Relaxed surfaces of Ca3Si2O4C3N6 (P-31m)

Miller indices refer to the conventional cell with roughly a = 6.7 Å, c = 19.9 Å. A slab's termination, or an adsorbate's site, needn't be the most stable one. Unless it was free, the lattice is the bulk crystal's, which may come from another functional.

A (10-10) slab (18 C, 18 Ca, 36 N, 24 O and 12 Si atoms), relaxed in r2SCAN:
108
Lattice="6.6578 0 0 0 19.7946 0 0 0 25.3667" pbc="T T F"
N 1.959 6.234 7.333
N 4.699 13.56 7.333
O 2.266 3.364 7.694
O 4.392 16.431 7.694
C 1.965 7.396 7.751
C 4.692 12.398 7.751
C 0 0 8.038
N 6.259 1.159 8.06
Ca 4.38 2.44 8.123
N 1.947 8.554 8.117
N 4.711 11.24 8.117
Ca 2.278 17.355 8.123
N 0.399 18.636 8.06
Si 2.468 4.854 8.191
Ca 0 9.897 8.185
Si 4.19 14.94 8.191
O 4.112 5.012 8.414
O 2.546 14.782 8.414
Ca 0.999 2.38 9.671
O 1.789 4.91 9.692
O 4.869 14.884 9.692
Ca 5.659 17.414 9.671
O 5.675 3.508 9.8
Si 5.01 4.953 9.787
N 5.98 6.339 9.83
Ca 3.329 9.897 9.757
N 0.677 13.455 9.83
Si 1.648 14.842 9.787
O 0.983 16.286 9.8
C 3.329 0 9.867
N 3.246 1.228 9.866
C 5.723 7.524 9.862
N 5.53 8.731 9.888
N 1.127 11.063 9.888
C 0.935 12.27 9.862
N 3.412 18.567 9.866
O 4.006 4.983 11.068
O 2.651 14.811 11.068
Si 2.376 4.92 11.215
Si 4.282 14.875 11.215
C 0 0 11.708
N 6.574 1.227 11.707
N 2.212 8.731 11.726
N 4.446 11.064 11.726
N 0.083 18.567 11.707
Ca 4.374 2.424 11.815
C 2.065 7.523 11.833
Ca 0 9.897 11.807
C 4.593 12.272 11.833
Ca 2.284 17.37 11.815
O 2.046 3.505 11.854
O 4.611 16.289 11.854
N 1.866 6.333 11.998
N 4.791 13.461 11.998
N 5.195 6.333 13.369
N 1.463 13.461 13.369
O 5.375 3.505 13.513
C 5.394 7.523 13.534
C 1.264 12.272 13.534
O 1.282 16.289 13.513
Ca 1.045 2.424 13.552
N 5.541 8.731 13.641
Ca 3.329 9.897 13.559
N 1.117 11.064 13.641
Ca 5.613 17.37 13.552
C 3.329 0 13.659
N 3.246 1.227 13.66
N 3.412 18.567 13.66
Si 5.705 4.92 14.152
Si 0.953 14.875 14.152
O 0.677 4.983 14.298
O 5.98 14.811 14.298
C 0 0 15.499
N 6.575 1.228 15.501
N 2.652 6.339 15.537
C 2.394 7.524 15.504
N 2.202 8.731 15.479
N 4.456 11.063 15.479
C 4.264 12.27 15.504
N 4.006 13.455 15.537
N 0.083 18.567 15.501
O 2.346 3.508 15.567
Si 1.681 4.953 15.58
Ca 0 9.897 15.61
Si 4.977 14.842 15.58
O 4.312 16.286 15.567
Ca 4.328 2.38 15.696
O 5.118 4.91 15.675
O 1.54 14.884 15.675
Ca 2.33 17.414 15.696
O 0.783 5.012 16.953
O 5.875 14.782 16.953
Ca 1.051 2.44 17.244
Si 5.797 4.854 17.175
N 5.276 8.554 17.249
Ca 3.329 9.897 17.181
N 1.382 11.24 17.249
Si 0.861 14.94 17.175
Ca 5.607 17.355 17.244
C 3.329 0 17.328
N 2.93 1.159 17.307
N 3.728 18.636 17.307
C 5.294 7.396 17.615
C 1.364 12.398 17.615
O 5.594 3.364 17.673
O 1.063 16.431 17.673
N 5.288 6.234 18.034
N 1.37 13.56 18.034

A (10-11) slab (18 C, 18 Ca, 36 N, 24 O and 12 Si atoms), relaxed in r2SCAN with the first 44 atoms held:
108
Lattice="6.6578 0 0 3.3289 20.6172 0 0 0 28.3353" pbc="T T F"
N 7.757 9.011 11.797
N 6.658 16.75 12.049
C 7.587 10.174 12.135
C 6.658 17.93 12.393
N 7.342 11.318 12.469
N 2.006 3.821 12.671
N 6.658 19.109 12.736
C 2.129 5.025 12.8
O 4.843 12.677 12.865
Si 8.253 12.688 12.868
N 2.214 6.229 12.998
Ca 4.45 20.243 13.046
O 5.441 0.703 13.186
Ca 6.658 7.352 13.315
O 7.552 14.054 13.266
Ca 5.571 15.085 13.566
N 4.444 8.471 13.651
N 5.335 3.49 13.808
N 3.329 16.209 13.893
C 4.529 9.592 14.131
O 2.572 12.31 14.124
Si 5.791 1.899 14.167
C 3.329 17.392 14.238
C 5.458 4.575 14.345
Si 4.196 12.268 14.309
O 0.757 1.857 14.352
N 3.329 18.575 14.583
N 4.651 10.677 14.668
N 5.543 5.696 14.825
Ca 7.744 19.7 14.91
O 2.434 0.113 15.21
Ca 3.329 6.815 15.161
O 4.546 13.464 15.29
Ca 8.866 14.541 15.43
N 7.773 7.939 15.478
Si 1.734 1.48 15.608
O 5.144 1.49 15.611
C 7.858 9.142 15.676
N 6.658 15.675 15.74
N 7.98 10.346 15.805
N 2.645 2.85 16.007
C 6.658 16.855 16.083
C 2.4 3.994 16.341
N 6.658 18.034 16.427
O 2.002 2.226 7.647
Ca 4.071 1.317 7.705
N 1.786 5.066 8.056
Si 2.287 3.527 8.53
O 3.955 3.539 8.633
N 6.125 17.973 8.649
C 1.869 6.071 8.784
C 6.355 19.133 8.846
N 6.578 20.359 9.049
O 5.696 1.818 9.31
N 1.922 7.074 9.452
Ca 1.087 0.804 9.572
Si 4.992 3.148 9.862
Ca 6.629 8.328 9.89
O 1.777 3.165 10.049
N 5.924 4.495 10.229
N 4.637 9.532 10.169
C 4.624 10.741 10.216
N 4.637 11.974 10.202
Ca 5.259 16.463 10.15
N 3.141 17.302 10.581
C 5.685 5.585 10.718
C 3.188 18.517 10.673
N 3.255 19.745 10.785
O 4.572 14.609 11.145
O 4.087 2.734 11.155
N 5.513 6.701 11.172
Ca 4.388 0.151 11.315
Si 4.203 13.084 11.409
Si 2.469 2.731 11.485
Ca 3.316 7.888 11.522
O 2.554 13.066 11.571
O 2.102 1.189 11.658
Ca 8.843 15.637 11.956
N 2.215 5.164 16.644
O 7.798 12.999 16.801
O 0.799 1.216 16.915
Ca 4.443 19.085 16.867
Si 7.521 11.441 17.025
Si 5.815 1.004 17.056
Ca 6.661 6.315 17.141
O 8.923 20.067 17.085
N 4.436 7.498 17.245
O 5.924 11.254 17.211
Ca 5.461 13.991 17.219
N 3.256 14.971 17.558
C 4.302 8.61 17.765
C 3.599 16.154 17.822
N 3.968 17.266 18.078
N 5.29 2.111 18.237
C 5.29 3.343 18.194
N 5.261 4.558 18.2
N 4.117 9.673 18.304
O 8.254 11.001 18.396
Ca 3.342 5.894 18.617
Si 5.082 11.064 18.616
O 4.404 12.485 18.783
N 1.37 7.111 18.976
Ca 2.418 13.257 19.055
C 1.421 8.132 19.649
O 6.079 10.665 19.816
Si 7.715 10.741 19.973
N 1.514 9.126 20.355
O 8.27 11.992 20.73
